Relaxed crystal structures

K2MgWO2(PO4)2 (P1), relaxed in r2SCAN:
{"group": "P1", "cell": {"a": 9.152, "b": 9.183, "c": 10.765, "alpha": 90.35, "beta": 90.55, "gamma": 90.19}, "sites": [["K", "1a", 0, 0, 0], ["K", "1a", 0.0142, 0.6136, 0.6358], ["K", "1a", 0.274, 0.7438, 0.8991], ["K", "1a", 0.271, 0.2753, 0.4079], ["K", "1a", 0.5192, 0.4619, 0.157], ["K", "1a", 0.5288, 0.0143, 0.5202], ["K", "1a", 0.6692, 0.2682, 0.8233], ["K", "1a", 0.8562, 0.7722, 0.2884], ["Mg", "1a", 0.167, 0.1112, 0.703], ["Mg", "1a", 0.3616, 0.6244, 0.4484], ["Mg", "1a", 0.655, 0.8963, 0.966], ["Mg", "1a", 0.8749, 0.3941, 0.1944], ["W", "1a", 0.1287, 0.3694, 0.9464], ["W", "1a", 0.3905, 0.8795, 0.2056], ["W", "1a", 0.617, 0.6636, 0.6979], ["W", "1a", 0.9032, 0.1644, 0.4617], ["P", "1a", 0.1749, 0.9281, 0.4483], ["P", "1a", 0.1837, 0.5852, 0.1874], ["P", "1a", 0.3386, 0.4274, 0.6953], ["P", "1a", 0.3495, 0.0899, 0.9611], ["P", "1a", 0.6862, 0.4554, 0.4483], ["P", "1a", 0.6869, 0.0843, 0.2206], ["P", "1a", 0.8356, 0.5821, 0.9413], ["P", "1a", 0.8433, 0.9534, 0.7127], ["O", "1a", 0.0077, 0.9414, 0.7229], ["O", "1a", 0.0107, 0.9794, 0.4341], ["O", "1a", 0.0218, 0.566, 0.2016], ["O", "1a", 0.0234, 0.3027, 0.0688], ["O", "1a", 0.0347, 0.2226, 0.571], ["O", "1a", 0.0657, 0.2485, 0.8307], ["O", "1a", 0.1773, 0.7643, 0.4584], ["O", "1a", 0.219, 0.753, 0.1693], ["O", "1a", 0.2405, 0.5153, 0.0643], ["O", "1a", 0.2477, 0.0085, 0.5557], ["O", "1a", 0.2501, 0.983, 0.3275], ["O", "1a", 0.2513, 0.4786, 0.8108], ["O", "1a", 0.2665, 0.0249, 0.8514], ["O", "1a", 0.2747, 0.5023, 0.5821], ["O", "1a", 0.2749, 0.527, 0.2941], ["O", "1a", 0.2874, 0.0153, 0.0796], ["O", "1a", 0.308, 0.2561, 0.9767], ["O", "1a", 0.3439, 0.2636, 0.6832], ["O", "1a", 0.4559, 0.7711, 0.3283], ["O", "1a", 0.492, 0.7259, 0.5853], ["O", "1a", 0.4989, 0.8066, 0.0857], ["O", "1a", 0.4996, 0.4861, 0.7223], ["O", "1a", 0.5129, 0.0759, 0.9537], ["O", "1a", 0.5185, 0.0474, 0.2391], ["O", "1a", 0.5222, 0.4532, 0.4307], ["O", "1a", 0.5588, 0.7654, 0.8272], ["O", "1a", 0.7041, 0.2428, 0.1901], ["O", "1a", 0.733, 0.5523, 0.5609], ["O", "1a", 0.7409, 0.2981, 0.4884], ["O", "1a", 0.7497, 0.9808, 0.1246], ["O", "1a", 0.7529, 0.0466, 0.3508], ["O", "1a", 0.7629, 0.5505, 0.8119], ["O", "1a", 0.7663, 0.5022, 0.3325], ["O", "1a", 0.7733, 0.4796, 0.0373], ["O", "1a", 0.7718, -0.0008, 0.8332], ["O", "1a", 0.7784, 0.8009, 0.6689], ["O", "1a", 0.7941, 0.0582, 0.6079], ["O", "1a", 0.8276, 0.7416, 0.9756], ["O", "1a", 0.967, 0.2606, 0.333], ["O", "1a", 1.0011, 0.5385, 0.9157]]}

Rb2MgMoO2(PO4)2 (P1), relaxed in r2SCAN:
{"group": "P1", "cell": {"a": 9.302, "b": 9.338, "c": 10.717, "alpha": 90.4, "beta": 90.72, "gamma": 90.13}, "sites": [["Rb", "1a", 0, 0, 0], ["Rb", "1a", 0.0067, 0.6055, 0.6144], ["Rb", "1a", 0.2521, 0.758, 0.8616], ["Rb", "1a", 0.2707, 0.2785, 0.3727], ["Rb", "1a", 0.51, 0.4583, 0.1226], ["Rb", "1a", 0.5217, 0.0402, 0.5155], ["Rb", "1a", 0.677, 0.2742, 0.7942], ["Rb", "1a", 0.8419, 0.7741, 0.288], ["Mg", "1a", 0.1621, 0.1203, 0.6855], ["Mg", "1a", 0.3566, 0.6328, 0.4284], ["Mg", "1a", 0.6508, 0.9031, 0.9488], ["Mg", "1a", 0.8707, 0.4009, 0.1751], ["Mo", "1a", 0.1264, 0.3789, 0.9282], ["Mo", "1a", 0.3853, 0.8889, 0.187], ["Mo", "1a", 0.6132, 0.6711, 0.6786], ["Mo", "1a", 0.8989, 0.1705, 0.4451], ["P", "1a", 0.1683, 0.9352, 0.431], ["P", "1a", 0.1784, 0.5995, 0.1669], ["P", "1a", 0.3385, 0.4349, 0.6752], ["P", "1a", 0.3479, 0.1043, 0.9443], ["P", "1a", 0.6813, 0.4555, 0.4306], ["P", "1a", 0.6805, 0.0884, 0.2037], ["P", "1a", 0.8338, 0.5874, 0.9228], ["P", "1a", 0.8416, 0.9536, 0.6959], ["O", "1a", 0.0035, 0.9426, 0.71], ["O", "1a", 0.0081, 0.989, 0.4147], ["O", "1a", 0.0201, 0.5742, 0.1848], ["O", "1a", 0.0257, 0.317, 0.0517], ["O", "1a", 0.0289, 0.2268, 0.5531], ["O", "1a", 0.0663, 0.2584, 0.8143], ["O", "1a", 0.1731, 0.774, 0.4415], ["O", "1a", 0.2129, 0.7644, 0.1479], ["O", "1a", 0.2312, 0.5288, 0.0431], ["O", "1a", 0.2364, 0.0138, 0.5412], ["O", "1a", 0.2451, 0.9871, 0.3108], ["O", "1a", 0.2479, 0.4801, 0.7894], ["O", "1a", 0.2648, 0.0441, 0.8329], ["O", "1a", 0.2779, 0.5104, 0.561], ["O", "1a", 0.2718, 0.5446, 0.2734], ["O", "1a", 0.2888, 0.0298, 0.0632], ["O", "1a", 0.3056, 0.2674, 0.9616], ["O", "1a", 0.3437, 0.2737, 0.6603], ["O", "1a", 0.447, 0.7806, 0.3078], ["O", "1a", 0.4904, 0.7288, 0.5661], ["O", "1a", 0.4899, 0.821, 0.0667], ["O", "1a", 0.4944, 0.4969, 0.7059], ["O", "1a", 0.5084, 0.086, 0.935], ["O", "1a", 0.5147, 0.055, 0.2243], ["O", "1a", 0.5203, 0.455, 0.4096], ["O", "1a", 0.5598, 0.7728, 0.8065], ["O", "1a", 0.7052, 0.2417, 0.1668], ["O", "1a", 0.7239, 0.5568, 0.5405], ["O", "1a", 0.7377, 0.3031, 0.4763], ["O", "1a", 0.7369, 0.9803, 0.1098], ["O", "1a", 0.7483, 0.0568, 0.3346], ["O", "1a", 0.7587, 0.5614, 0.7935], ["O", "1a", 0.7632, 0.4959, 0.3144], ["O", "1a", 0.7768, 0.4816, 0.0173], ["O", "1a", 0.7683, 0.9956, 0.8166], ["O", "1a", 0.7737, 0.8071, 0.6469], ["O", "1a", 0.7988, 0.0626, 0.5936], ["O", "1a", 0.8218, 0.7425, 0.962], ["O", "1a", 0.956, 0.2654, 0.3165], ["O", "1a", -0.0041, 0.5439, 0.8942]]}

Rb2CaWO2(PO4)2 (C2), relaxed in r2SCAN:
{"group": "C2", "cell": {"a": 13.396, "b": 13.422, "c": 11.287, "beta": 91}, "sites": [["Rb", "4c", 0.1342, 0, 0.1816], ["Rb", "4c", 0.1358, 0.7468, 0.3226], ["Rb", "4c", 0.162, 0.2977, 0.4222], ["Rb", "4c", 0.1718, 0.4673, 0.0978], ["Ca", "2a", 0, 0.2675, 0], ["Ca", "2b", 0, 0.9729, 0.5], ["Ca", "4c", 0.144, 0.63, 0.7617], ["W", "2a", 0, 0.7552, 0], ["W", "2b", 0, 0.5251, 0.5], ["W", "4c", 0.1103, 0.1303, 0.7407], ["P", "4c", 0.0731, 0.378, 0.7347], ["P", "4c", 0.0902, 0.8829, 0.7693], ["P", "4c", 0.2451, 0.7082, 0.0307], ["P", "4c", 0.246, 0.0469, 0.5001], ["O", "4c", 0.0049, 0.3628, 0.1713], ["O", "4c", 0.0127, 0.8837, 0.6694], ["O", "4c", 0.0138, 0.6709, 0.8825], ["O", "4c", 0.0159, 0.1037, 0.6357], ["O", "4c", 0.0202, 0.4046, 0.6143], ["O", "4c", 0.0207, 0.6094, 0.6169], ["O", "4c", 0.0322, 0.874, 0.8882], ["O", "4c", 0.0342, 0.1428, 0.8642], ["O", "4c", 0.123, 0.2729, 0.7058], ["O", "4c", 0.1417, 0.989, 0.775], ["O", "4c", 0.1439, 0.51, 0.468], ["O", "4c", 0.1442, 0.7694, 0.0422], ["O", "4c", 0.1533, 0.4528, 0.7665], ["O", "4c", 0.1703, 0.8047, 0.7582], ["O", "4c", 0.1717, 0.2799, 0.9951], ["O", "4c", 0.1779, 0.9574, 0.4875], ["O", "4c", 0.2175, 0.1136, 0.6073], ["O", "4c", 0.2309, 0.6267, 0.9384], ["O", "4c", 0.2401, 0.1572, 0.8456], ["O", "4c", 0.2489, 0.1119, 0.3902]]}

Rb2MgWO2(AsO4)2 (P1), relaxed in r2SCAN:
{"group": "P1", "cell": {"a": 9.547, "b": 9.624, "c": 10.901, "alpha": 90.37, "beta": 90.72, "gamma": 90.06}, "sites": [["Rb", "1a", 0, 0, 0], ["Rb", "1a", 0.0058, 0.5936, 0.6124], ["Rb", "1a", 0.2611, 0.7517, 0.8577], ["Rb", "1a", 0.2645, 0.2692, 0.3705], ["Rb", "1a", 0.5098, 0.4652, 0.1228], ["Rb", "1a", 0.521, 0.0208, 0.5194], ["Rb", "1a", 0.6861, 0.2687, 0.7979], ["Rb", "1a", 0.8323, 0.7681, 0.2883], ["Mg", "1a", 0.1612, 0.1177, 0.6827], ["Mg", "1a", 0.356, 0.6276, 0.4272], ["Mg", "1a", 0.6485, 0.8919, 0.9487], ["Mg", "1a", 0.8712, 0.3884, 0.1712], ["W", "1a", 0.1303, 0.3741, 0.9254], ["W", "1a", 0.3794, 0.883, 0.1853], ["W", "1a", 0.6147, 0.6641, 0.6755], ["W", "1a", 0.8959, 0.1628, 0.4442], ["As", "1a", 0.1636, 0.9251, 0.4308], ["As", "1a", 0.1723, 0.5935, 0.1656], ["As", "1a", 0.3422, 0.4251, 0.671], ["As", "1a", 0.3514, 0.0982, 0.9413], ["As", "1a", 0.6782, 0.4496, 0.4257], ["As", "1a", 0.6753, 0.0835, 0.2018], ["As", "1a", 0.8352, 0.5813, 0.9219], ["As", "1a", 0.8435, 0.9478, 0.6962], ["O", "1a", 0.0166, 0.9341, 0.7068], ["O", "1a", -0.0078, 0.983, 0.4131], ["O", "1a", 0.0018, 0.5703, 0.1798], ["O", "1a", 0.0275, 0.3163, 0.0482], ["O", "1a", 0.0299, 0.2142, 0.5483], ["O", "1a", 0.0751, 0.2534, 0.8118], ["O", "1a", 0.1664, 0.7532, 0.4397], ["O", "1a", 0.2122, 0.7675, 0.1407], ["O", "1a", 0.2343, 0.5204, 0.0334], ["O", "1a", 0.2421, 0.01, 0.5453], ["O", "1a", 0.2409, 0.9836, 0.3004], ["O", "1a", 0.2488, 0.4777, 0.7947], ["O", "1a", 0.2637, 0.031, 0.8226], ["O", "1a", 0.2699, 0.5044, 0.5511], ["O", "1a", 0.2712, 0.5316, 0.2787], ["O", "1a", 0.2827, 0.02, 0.0674], ["O", "1a", 0.3054, 0.2711, 0.9629], ["O", "1a", 0.3476, 0.2533, 0.6577], ["O", "1a", 0.4346, 0.7734, 0.3062], ["O", "1a", 0.4868, 0.7166, 0.5667], ["O", "1a", 0.4875, 0.8208, 0.0662], ["O", "1a", 0.509, 0.4903, 0.7048], ["O", "1a", 0.5235, 0.0799, 0.9356], ["O", "1a", 0.5002, 0.0438, 0.2286], ["O", "1a", 0.5056, 0.4472, 0.4076], ["O", "1a", 0.5657, 0.7632, 0.8052], ["O", "1a", 0.6976, 0.2469, 0.1614], ["O", "1a", 0.7266, 0.5624, 0.5392], ["O", "1a", 0.7436, 0.2936, 0.482], ["O", "1a", 0.7411, 0.9661, 0.106], ["O", "1a", 0.7439, 0.052, 0.3449], ["O", "1a", 0.761, 0.556, 0.7795], ["O", "1a", 0.7609, 0.4938, 0.2987], ["O", "1a", 0.7708, 0.4633, 0.0164], ["O", "1a", 0.7682, 0.9932, 0.827], ["O", "1a", 0.7667, 0.7971, 0.6373], ["O", "1a", 0.7935, 0.0672, 0.5902], ["O", "1a", 0.8219, 0.7458, 0.9656], ["O", "1a", 0.9477, 0.2556, 0.3136], ["O", "1a", 1.0066, 0.5341, 0.8867]]}

K2MgMoO2(AsO4)2 (P1), relaxed in r2SCAN:
{"group": "P1", "cell": {"a": 9.364, "b": 9.442, "c": 10.979, "alpha": 90.36, "beta": 90.62, "gamma": 90.12}, "sites": [["K", "1a", 0, 0, 0], ["K", "1a", 0.0041, 0.6218, 0.6252], ["K", "1a", 0.2728, 0.7487, 0.8835], ["K", "1a", 0.2655, 0.2765, 0.3885], ["K", "1a", 0.5044, 0.4569, 0.1348], ["K", "1a", 0.5287, 0.0199, 0.5154], ["K", "1a", 0.6693, 0.2772, 0.8031], ["K", "1a", 0.8475, 0.7779, 0.2899], ["Mg", "1a", 0.17, 0.1144, 0.6875], ["Mg", "1a", 0.3467, 0.6276, 0.4321], ["Mg", "1a", 0.6549, 0.9041, 0.956], ["Mg", "1a", 0.8625, 0.4007, 0.1737], ["Mo", "1a", 0.1269, 0.3768, 0.9281], ["Mo", "1a", 0.3782, 0.8881, 0.1916], ["Mo", "1a", 0.6098, 0.6771, 0.6801], ["Mo", "1a", 0.8974, 0.1769, 0.4502], ["As", "1a", 0.1641, 0.9316, 0.4349], ["As", "1a", 0.1702, 0.5935, 0.1692], ["As", "1a", 0.3359, 0.4313, 0.6759], ["As", "1a", 0.3515, 0.099, 0.9467], ["As", "1a", 0.6756, 0.4689, 0.4289], ["As", "1a", 0.6784, 0.0898, 0.2107], ["As", "1a", 0.8286, 0.5878, 0.9231], ["As", "1a", 0.8433, 0.9675, 0.703], ["O", "1a", 0.0193, 0.9458, 0.7064], ["O", "1a", -0.0113, 0.9877, 0.4241], ["O", "1a", -0.0046, 0.5746, 0.1807], ["O", "1a", 0.0214, 0.3193, 0.0478], ["O", "1a", 0.0348, 0.2217, 0.5517], ["O", "1a", 0.0774, 0.2548, 0.8154], ["O", "1a", 0.1619, 0.756, 0.4428], ["O", "1a", 0.2072, 0.7713, 0.1469], ["O", "1a", 0.2384, 0.5223, 0.039], ["O", "1a", 0.2539, 0.0147, 0.5457], ["O", "1a", 0.2362, 0.9948, 0.3039], ["O", "1a", 0.2461, 0.491, 0.7992], ["O", "1a", 0.2669, 0.0229, 0.8293], ["O", "1a", 0.2556, 0.5054, 0.5562], ["O", "1a", 0.2669, 0.5267, 0.2827], ["O", "1a", 0.2762, 0.024, 0.0714], ["O", "1a", 0.3085, 0.276, 0.9628], ["O", "1a", 0.3461, 0.2559, 0.666], ["O", "1a", 0.4293, 0.7779, 0.3117], ["O", "1a", 0.4792, 0.727, 0.5739], ["O", "1a", 0.4888, 0.827, 0.0748], ["O", "1a", 0.5078, 0.4952, 0.7034], ["O", "1a", 0.5277, 0.085, 0.944], ["O", "1a", 0.499, 0.0528, 0.2338], ["O", "1a", 0.499, 0.4593, 0.4161], ["O", "1a", 0.5615, 0.7725, 0.8104], ["O", "1a", 0.6971, 0.2568, 0.1706], ["O", "1a", 0.7302, 0.5845, 0.5388], ["O", "1a", 0.7431, 0.31, 0.4829], ["O", "1a", 0.7501, 0.9722, 0.1157], ["O", "1a", 0.7428, 0.0565, 0.3536], ["O", "1a", 0.7589, 0.56, 0.7803], ["O", "1a", 0.7506, 0.5137, 0.2981], ["O", "1a", 0.7578, 0.4706, 0.0177], ["O", "1a", 0.7769, 1.0133, 0.8376], ["O", "1a", 0.7636, 0.8141, 0.6469], ["O", "1a", 0.7856, 0.0891, 0.601], ["O", "1a", 0.8201, 0.7562, 0.9655], ["O", "1a", 0.9499, 0.2669, 0.3202], ["O", "1a", 0.0045, 0.5423, 0.8924]]}

K2MgWO2(AsO4)2 (P1), relaxed in r2SCAN:
{"group": "P1", "cell": {"a": 9.38, "b": 9.461, "c": 10.96, "alpha": 90.37, "beta": 90.56, "gamma": 90.17}, "sites": [["K", "1a", 0, 0, 0], ["K", "1a", 0.0082, 0.6107, 0.6285], ["K", "1a", 0.2789, 0.7416, 0.8876], ["K", "1a", 0.2641, 0.2699, 0.3948], ["K", "1a", 0.5103, 0.4581, 0.1435], ["K", "1a", 0.5279, 0.0038, 0.518], ["K", "1a", 0.6737, 0.2683, 0.8111], ["K", "1a", 0.8469, 0.7706, 0.2858], ["Mg", "1a", 0.1676, 0.1096, 0.692], ["Mg", "1a", 0.3533, 0.6221, 0.438], ["Mg", "1a", 0.6536, 0.8933, 0.9595], ["Mg", "1a", 0.8685, 0.3894, 0.1806], ["W", "1a", 0.1299, 0.3697, 0.9341], ["W", "1a", 0.3798, 0.8803, 0.196], ["W", "1a", 0.6144, 0.6648, 0.686], ["W", "1a", 0.8975, 0.1644, 0.4539], ["As", "1a", 0.1661, 0.9231, 0.44], ["As", "1a", 0.1735, 0.5849, 0.1759], ["As", "1a", 0.3386, 0.4229, 0.6816], ["As", "1a", 0.3523, 0.0905, 0.9502], ["As", "1a", 0.679, 0.4575, 0.4345], ["As", "1a", 0.679, 0.0832, 0.2133], ["As", "1a", 0.8323, 0.5802, 0.9306], ["As", "1a", 0.8443, 0.956, 0.7065], ["O", "1a", 0.02, 0.937, 0.7106], ["O", "1a", -0.0094, 0.9781, 0.4266], ["O", "1a", -0.0009, 0.5668, 0.1867], ["O", "1a", 0.0237, 0.3099, 0.0551], ["O", "1a", 0.0347, 0.2131, 0.5571], ["O", "1a", 0.0762, 0.2474, 0.8203], ["O", "1a", 0.1651, 0.7481, 0.4484], ["O", "1a", 0.2113, 0.7623, 0.1527], ["O", "1a", 0.2409, 0.5137, 0.0449], ["O", "1a", 0.2536, 0.0085, 0.5505], ["O", "1a", 0.2391, 0.9855, 0.3086], ["O", "1a", 0.2486, 0.4821, 0.8057], ["O", "1a", 0.2662, 0.0157, 0.8332], ["O", "1a", 0.2606, 0.4991, 0.5623], ["O", "1a", 0.2706, 0.5193, 0.2892], ["O", "1a", 0.2782, 0.0141, 0.0755], ["O", "1a", 0.3085, 0.2669, 0.9682], ["O", "1a", 0.3475, 0.2482, 0.6716], ["O", "1a", 0.4348, 0.7705, 0.3176], ["O", "1a", 0.484, 0.7179, 0.5781], ["O", "1a", 0.4913, 0.8167, 0.0781], ["O", "1a", 0.5103, 0.4859, 0.7111], ["O", "1a", 0.528, 0.0772, 0.9473], ["O", "1a", 0.5004, 0.0442, 0.2369], ["O", "1a", 0.5029, 0.4502, 0.4206], ["O", "1a", 0.5638, 0.7625, 0.8167], ["O", "1a", 0.6959, 0.2511, 0.1771], ["O", "1a", 0.7328, 0.5684, 0.5485], ["O", "1a", 0.7441, 0.2975, 0.4869], ["O", "1a", 0.7515, 0.9682, 0.1168], ["O", "1a", 0.7441, 0.0469, 0.356], ["O", "1a", 0.7622, 0.5512, 0.7877], ["O", "1a", 0.7571, 0.5054, 0.3058], ["O", "1a", 0.7615, 0.4638, 0.0256], ["O", "1a", 0.7753, 0.0034, 0.8396], ["O", "1a", 0.7676, 0.8009, 0.6516], ["O", "1a", 0.7862, 0.0741, 0.6012], ["O", "1a", 0.8241, 0.7486, 0.9717], ["O", "1a", 0.9525, 0.2563, 0.3232], ["O", "1a", 1.0076, 0.534, 0.8989]]}

K2MgMoO2(PO4)2 (P1), relaxed in r2SCAN:
{"group": "P1", "cell": {"a": 9.138, "b": 9.17, "c": 10.788, "alpha": 90.37, "beta": 90.61, "gamma": 90.21}, "sites": [["K", "1a", 0, 0, 0], ["K", "1a", 0.01, 0.6222, 0.6361], ["K", "1a", 0.2692, 0.747, 0.8981], ["K", "1a", 0.2721, 0.2785, 0.4046], ["K", "1a", 0.5112, 0.4526, 0.1493], ["K", "1a", 0.53, 0.021, 0.515], ["K", "1a", 0.6621, 0.2722, 0.8103], ["K", "1a", 0.859, 0.7775, 0.292], ["Mg", "1a", 0.1685, 0.1127, 0.7007], ["Mg", "1a", 0.3558, 0.6267, 0.4445], ["Mg", "1a", 0.6556, 0.904, 0.9643], ["Mg", "1a", 0.8691, 0.4021, 0.1907], ["Mo", "1a", 0.1242, 0.3732, 0.943], ["Mo", "1a", 0.389, 0.8841, 0.2031], ["Mo", "1a", 0.6121, 0.6717, 0.6947], ["Mo", "1a", 0.9025, 0.1728, 0.4601], ["P", "1a", 0.1734, 0.9334, 0.4458], ["P", "1a", 0.1808, 0.59, 0.1833], ["P", "1a", 0.3338, 0.433, 0.6917], ["P", "1a", 0.3483, 0.0955, 0.9594], ["P", "1a", 0.683, 0.4626, 0.4451], ["P", "1a", 0.6868, 0.0877, 0.2195], ["P", "1a", 0.8304, 0.5862, 0.9376], ["P", "1a", 0.8415, 0.9608, 0.7111], ["O", "1a", 0.0063, 0.9471, 0.7206], ["O", "1a", 0.0096, 0.9856, 0.4334], ["O", "1a", 0.0185, 0.5698, 0.198], ["O", "1a", 0.0203, 0.3088, 0.0645], ["O", "1a", 0.0339, 0.2269, 0.5684], ["O", "1a", 0.0657, 0.2517, 0.8288], ["O", "1a", 0.1751, 0.769, 0.4553], ["O", "1a", 0.2153, 0.758, 0.1662], ["O", "1a", 0.2375, 0.5205, 0.0606], ["O", "1a", 0.2482, 0.0122, 0.5534], ["O", "1a", 0.2482, 0.9889, 0.3256], ["O", "1a", 0.2455, 0.4845, 0.8057], ["O", "1a", 0.2661, 0.0289, 0.8496], ["O", "1a", 0.2693, 0.5057, 0.5775], ["O", "1a", 0.272, 0.5309, 0.2899], ["O", "1a", 0.2856, 0.0219, 0.0775], ["O", "1a", 0.3068, 0.2618, 0.9734], ["O", "1a", 0.3408, 0.2686, 0.6802], ["O", "1a", 0.4509, 0.7757, 0.3245], ["O", "1a", 0.4877, 0.7306, 0.5828], ["O", "1a", 0.4963, 0.8142, 0.084], ["O", "1a", 0.4943, 0.4931, 0.7183], ["O", "1a", 0.5122, 0.0814, 0.9519], ["O", "1a", 0.5181, 0.0527, 0.2375], ["O", "1a", 0.5184, 0.4591, 0.4276], ["O", "1a", 0.5566, 0.7728, 0.8227], ["O", "1a", 0.7058, 0.2459, 0.1873], ["O", "1a", 0.7301, 0.5614, 0.5558], ["O", "1a", 0.7387, 0.3057, 0.4861], ["O", "1a", 0.7491, 0.9828, 0.1241], ["O", "1a", 0.7527, 0.0511, 0.3494], ["O", "1a", 0.7575, 0.5552, 0.8087], ["O", "1a", 0.7619, 0.5078, 0.3283], ["O", "1a", 0.7683, 0.4835, 0.0338], ["O", "1a", 0.7723, 0.0055, 0.8329], ["O", "1a", 0.7746, 0.8094, 0.6663], ["O", "1a", 0.7919, 0.0682, 0.609], ["O", "1a", 0.8226, 0.7458, 0.9724], ["O", "1a", 0.964, 0.268, 0.3326], ["O", "1a", 0.9961, 0.5426, 0.9123]]}

Rb2MgWO2(PO4)2 (P1), relaxed in r2SCAN:
{"group": "P1", "cell": {"a": 9.319, "b": 9.352, "c": 10.685, "alpha": 90.41, "beta": 90.68, "gamma": 90.16}, "sites": [["Rb", "1a", 0, 0, 0], ["Rb", "1a", 0.0094, 0.5959, 0.6123], ["Rb", "1a", 0.255, 0.7561, 0.8599], ["Rb", "1a", 0.2706, 0.2757, 0.375], ["Rb", "1a", 0.5145, 0.4634, 0.1261], ["Rb", "1a", 0.5203, 0.0342, 0.5211], ["Rb", "1a", 0.684, 0.2697, 0.8006], ["Rb", "1a", 0.838, 0.7699, 0.2829], ["Mg", "1a", 0.1601, 0.1197, 0.6874], ["Mg", "1a", 0.3614, 0.6318, 0.4313], ["Mg", "1a", 0.649, 0.898, 0.9498], ["Mg", "1a", 0.8755, 0.3947, 0.1788], ["W", "1a", 0.1292, 0.3762, 0.931], ["W", "1a", 0.3861, 0.8857, 0.1888], ["W", "1a", 0.6168, 0.6642, 0.6817], ["W", "1a", 0.8991, 0.1629, 0.4461], ["P", "1a", 0.1691, 0.931, 0.433], ["P", "1a", 0.1809, 0.5963, 0.1703], ["P", "1a", 0.3419, 0.4309, 0.6781], ["P", "1a", 0.3485, 0.1009, 0.9455], ["P", "1a", 0.684, 0.4486, 0.4335], ["P", "1a", 0.6796, 0.0862, 0.2047], ["P", "1a", 0.8378, 0.5843, 0.9264], ["P", "1a", 0.8428, 0.9467, 0.6972], ["O", "1a", 0.0041, 0.9371, 0.7117], ["O", "1a", 0.0085, 0.9837, 0.4151], ["O", "1a", 0.0229, 0.5723, 0.188], ["O", "1a", 0.0278, 0.3124, 0.056], ["O", "1a", 0.0287, 0.2234, 0.5554], ["O", "1a", 0.065, 0.2557, 0.8159], ["O", "1a", 0.1745, 0.7704, 0.4437], ["O", "1a", 0.2163, 0.7611, 0.1503], ["O", "1a", 0.2331, 0.5255, 0.0456], ["O", "1a", 0.2353, 0.0109, 0.5432], ["O", "1a", 0.2463, 0.9829, 0.3123], ["O", "1a", 0.2513, 0.4757, 0.7932], ["O", "1a", 0.265, 0.0417, 0.8341], ["O", "1a", 0.2825, 0.5078, 0.5644], ["O", "1a", 0.2744, 0.5417, 0.2765], ["O", "1a", 0.2901, 0.0254, 0.0648], ["O", "1a", 0.3056, 0.2638, 0.9645], ["O", "1a", 0.3461, 0.2702, 0.6628], ["O", "1a", 0.4512, 0.7774, 0.311], ["O", "1a", 0.494, 0.7249, 0.5679], ["O", "1a", 0.4917, 0.8156, 0.0673], ["O", "1a", 0.4979, 0.4918, 0.7101], ["O", "1a", 0.5085, 0.0838, 0.936], ["O", "1a", 0.5143, 0.0508, 0.2259], ["O", "1a", 0.5237, 0.4486, 0.4117], ["O", "1a", 0.5608, 0.7672, 0.8104], ["O", "1a", 0.7022, 0.2402, 0.1704], ["O", "1a", 0.7252, 0.5475, 0.5462], ["O", "1a", 0.7396, 0.2957, 0.4783], ["O", "1a", 0.7368, 0.9803, 0.1094], ["O", "1a", 0.7479, 0.0526, 0.3357], ["O", "1a", 0.7621, 0.5574, 0.7969], ["O", "1a", 0.768, 0.4916, 0.3192], ["O", "1a", 0.7809, 0.4792, 0.0214], ["O", "1a", 0.7677, -0.0099, 0.8166], ["O", "1a", 0.7765, 0.799, 0.6491], ["O", "1a", 0.8001, 0.0533, 0.5923], ["O", "1a", 0.8266, 0.7394, 0.9646], ["O", "1a", 0.9586, 0.2587, 0.3162], ["O", "1a", 0.9995, 0.5401, 0.8966]]}
